Relaxed structures: P21/m Pt6Si5(001) on Fm-3m ZrO2(111)

1 cell of Pt6Si5(001) on 2 of ZrO2(111), with [010] along [10-1]; the film is strained by +2.1% and +0.8% in the plane and −0.9% along its normal. The learned potential PET-MAD placed the film on the substrate, for up to three pairs of terminations. DFT then relaxed up to 6 Å on each side of the interface, with the rest of the substrate held and the rest of the film rigid, and the same atoms of each slab alone.

The interface (28 O, 12 Pt, 10 Si and 14 Zr atoms), relaxed in r2SCAN+rVV10:
64
Lattice="3.5926 0 0 0 6.2226 0 0 0 48" pbc="T T F"
O 0.003 2.074 6.618
O 1.799 5.186 6.618
Zr 1.795 3.103 7.412
Zr 3.591 6.214 7.412
O 1.798 1.035 8.152
O 0.002 4.146 8.152
O 1.797 3.109 9.56
O 0.001 6.221 9.56
Zr 1.792 1.035 10.306
Zr 3.588 4.146 10.306
O 0.001 2.072 11.034
O 1.797 5.184 11.034
O 1.796 1.037 12.504
O 0 4.148 12.504
Zr 0 2.074 13.238
Zr 1.796 5.186 13.238
O 0 0 13.971
O 1.796 3.111 13.971
O 0 2.074 15.438
O 1.796 5.186 15.438
Zr 0 0 16.171
Zr 1.796 3.111 16.171
O 1.796 1.037 16.904
O 0 4.148 16.904
O 0 0 18.371
O 1.796 3.111 18.371
Zr 1.796 1.037 19.105
Zr 0 4.148 19.105
O 0 2.074 19.838
O 1.796 5.186 19.838
O 0 4.057 21.251
O 1.796 1.164 21.376
Zr 1.795 5.241 22.014
Zr 3.592 2.093 22.062
O 3.592 6.107 22.652
O 1.797 3.305 22.9
O 0 1.915 24.166
O 1.796 5.507 24.415
Zr 1.795 3.263 24.931
Zr 0 0.036 25.151
O 3.592 4.098 25.51
O 1.796 1.385 25.935
Si 1.796 1.254 27.613
Pt 3.592 6.088 28.169
Si 1.795 3.649 28.416
Pt 3.592 3.902 30.007
Pt 1.796 1.498 30.086
Si 3.592 0.015 30.8
Si 1.794 3.219 31.714
Pt 1.792 0.831 32.725
Pt 3.59 4.603 32.732
Si 3.589 2.239 33.691
Si 1.793 5.356 34.531
Pt 1.791 1.542 35.35
Pt 3.591 3.888 35.444
Si 3.589 1.306 36.949
Pt 1.79 5.641 37.029
Si 3.588 4.076 37.823
Pt 3.587 2.101 39.155
Si 1.79 0.546 39.44
Pt 1.79 4.403 39.494
Pt 3.588 6.117 40.969
Pt 1.794 2.265 41.385
Si 3.591 3.785 41.413

The strained slab of P21/m Pt6Si5(001) alone (12 Pt and 10 Si atoms), relaxed in r2SCAN+rVV10:
22
Lattice="3.5926 0 0 0 6.2226 0 0 0 26.88" pbc="T T F"
Si 1.796 1.314 6.53
Pt 3.592 6.172 7.181
Si 1.794 3.626 7.296
Pt 3.59 3.884 8.854
Pt 1.795 1.494 8.987
Si 3.591 0.005 9.693
Si 1.793 3.187 10.623
Pt 1.791 0.786 11.609
Pt 3.589 4.561 11.597
Si 3.588 2.201 12.578
Si 1.792 5.318 13.418
Pt 1.79 1.503 14.238
Pt 3.589 3.849 14.332
Si 3.587 1.267 15.836
Pt 1.789 5.603 15.916
Si 3.587 4.037 16.71
Pt 3.585 2.063 18.042
Si 1.789 0.508 18.327
Pt 1.788 4.364 18.381
Pt 3.586 6.079 19.857
Pt 1.792 2.227 20.272
Si 3.59 3.746 20.3

The interface (28 O, 12 Pt, 10 Si and 14 Zr atoms), relaxed in r2SCAN+rVV10:
64
Lattice="3.5926 0 0 0 6.2226 0 0 0 50.4" pbc="T T F"
O 0.003 2.074 7.653
O 1.799 5.186 7.653
Zr 1.795 3.103 8.447
Zr 3.591 6.214 8.447
O 1.798 1.035 9.187
O 0.002 4.146 9.187
O 1.797 3.109 10.594
O 0.001 6.221 10.594
Zr 1.792 1.035 11.34
Zr 3.588 4.146 11.34
O 0.001 2.072 12.069
O 1.797 5.184 12.069
O 1.796 1.037 13.539
O 0 4.148 13.539
Zr 0 2.074 14.272
Zr 1.796 5.186 14.272
O 0 0 15.006
O 1.796 3.111 15.006
O 0 2.074 16.472
O 1.796 5.186 16.472
Zr 0 0 17.206
Zr 1.796 3.111 17.206
O 1.796 1.037 17.939
O 0 4.148 17.939
O 0 0 19.406
O 1.796 3.111 19.406
Zr 1.796 1.037 20.139
Zr 0 4.148 20.139
O 0 2.074 20.872
O 1.796 5.186 20.872
O 1.796 0.942 22.286
O 0 4.275 22.409
Zr 0 2.128 23.048
Zr 1.796 5.202 23.094
O 1.796 2.992 23.679
O 0 0.189 23.933
O 1.797 5.019 25.202
O 3.592 2.391 25.451
Zr 3.59 0.141 25.965
Zr 1.795 3.148 26.184
O 1.795 0.968 26.555
O 0 4.512 27.011
Si 3.591 4.283 28.704
Pt 1.794 2.814 29.064
Pt 3.586 0.292 29.571
Pt 1.788 4.849 31.035
Si 1.79 1.008 31.055
Pt 3.586 2.554 31.283
Si 3.585 4.525 32.621
Pt 1.787 6.197 33.428
Si 3.585 1.81 33.509
Pt 3.583 4.473 34.998
Pt 1.789 2.127 35.097
Si 1.787 5.937 35.913
Si 3.588 2.825 36.754
Pt 3.59 5.155 37.701
Pt 1.792 1.445 37.783
Si 1.794 3.822 38.761
Si 0.002 0.658 39.627
Pt 1.799 2.123 40.406
Pt 3.586 4.56 40.471
Pt 3.59 0.548 42.16
Si 1.793 4.771 42.155
Si 1.794 2.168 42.766

The strained slab of P21/m Pt6Si5(001) alone (12 Pt and 10 Si atoms), relaxed in r2SCAN+rVV10:
22
Lattice="3.5926 0 0 0 6.2226 0 0 0 26.88" pbc="T T F"
Pt 1.771 2.767 6.638
Si 3.568 4.274 6.563
Pt 3.577 0.375 7.039
Pt 1.787 4.893 8.498
Si 1.781 1.041 8.586
Pt 3.578 2.594 8.846
Si 3.578 4.553 10.173
Si 3.578 1.795 11.045
Pt 1.777 6.114 10.977
Pt 3.576 4.397 12.547
Pt 1.782 2.051 12.646
Si 1.78 5.862 13.462
Si 3.581 2.75 14.303
Pt 3.583 5.079 15.25
Pt 1.784 1.37 15.332
Si 1.787 3.747 16.31
Si 3.587 0.583 17.176
Pt 1.791 2.048 17.955
Pt 3.578 4.485 18.02
Pt 3.583 0.472 19.709
Si 1.786 4.696 19.704
Si 1.787 2.092 20.315

The interface (28 O, 12 Pt, 10 Si and 14 Zr atoms), relaxed in r2SCAN+rVV10:
64
Lattice="3.5926 0 0 0 6.2226 0 0 0 48" pbc="T T F"
O 0.003 2.074 6.713
O 1.799 5.186 6.713
Zr 1.795 3.103 7.507
Zr 3.591 6.214 7.507
O 1.798 1.035 8.247
O 0.002 4.146 8.247
O 1.797 3.109 9.655
O 0.001 6.221 9.655
Zr 1.792 1.035 10.401
Zr 3.588 4.146 10.401
O 0.001 2.072 11.13
O 1.797 5.184 11.13
O 1.796 1.037 12.599
O 0 4.148 12.599
Zr 0 2.074 13.333
Zr 1.796 5.186 13.333
O 0 0 14.066
O 1.796 3.111 14.066
O 0 2.074 15.533
O 1.796 5.186 15.533
Zr 0 0 16.266
Zr 1.796 3.111 16.266
O 1.796 1.037 16.999
O 0 4.148 16.999
O 0 0 18.466
O 1.796 3.111 18.466
Zr 1.796 1.037 19.199
Zr 0 4.148 19.199
O 0 2.074 19.933
O 1.796 5.186 19.933
O 1.796 1.096 21.445
O 0 4.101 21.374
Zr 0 2.098 22.126
Zr 1.796 5.191 22.156
O 0 6.141 22.833
O 1.797 3.204 22.941
O 0 1.981 24.244
O 1.796 5.332 24.392
Zr 3.592 0.035 25.05
Zr 1.796 3.084 25.07
O 0 4.07 25.664
O 1.797 1.178 25.856
Pt 0.002 4.085 27.822
Pt 1.798 1.708 28.121
Si 0.001 0.184 28.324
Si 1.798 3.685 29.419
Pt 0.001 5.126 30.328
Si 1.798 0.994 30.376
Pt 1.797 3.401 31.826
Pt 0.002 1.096 31.944
Si 0 4.87 32.776
Si 1.8 1.758 33.616
Pt 0.004 0.378 34.645
Pt 1.802 4.088 34.564
Si 0.006 2.715 35.592
Si 1.802 5.82 36.432
Pt 1.799 3.35 37.28
Pt 0.005 1.059 37.363
Pt 1.796 5.555 38.841
Si 0.004 3.804 38.91
Si 0.004 0.973 39.774
Pt 0.009 3.012 41.117
Si 1.807 4.555 41.148
Pt 1.799 0.72 41.257

The strained slab of P21/m Pt6Si5(001) alone (12 Pt and 10 Si atoms), relaxed in r2SCAN+rVV10:
22
Lattice="3.5926 0 0 0 6.2226 0 0 0 26.88" pbc="T T F"
Pt 0.002 3.722 6.828
Pt 1.798 1.426 6.927
Si 0.002 6.117 6.866
Si 1.798 3.468 8.274
Si 1.797 0.637 9.138
Pt 0 5.129 9.211
Pt 1.796 3.407 10.667
Pt 0.001 1.117 10.774
Si 3.592 4.87 11.61
Si 1.8 1.758 12.45
Pt 1.802 4.088 13.398
Pt 0.004 0.378 13.479
Si 0.005 2.715 14.426
Si 1.801 5.82 15.266
Pt 1.798 3.35 16.114
Pt 0.005 1.058 16.197
Si 0.003 3.804 17.744
Pt 1.796 5.555 17.675
Si 0.004 0.973 18.608
Pt 0.009 3.012 19.951
Si 1.806 4.555 19.982
Pt 1.798 0.72 20.091
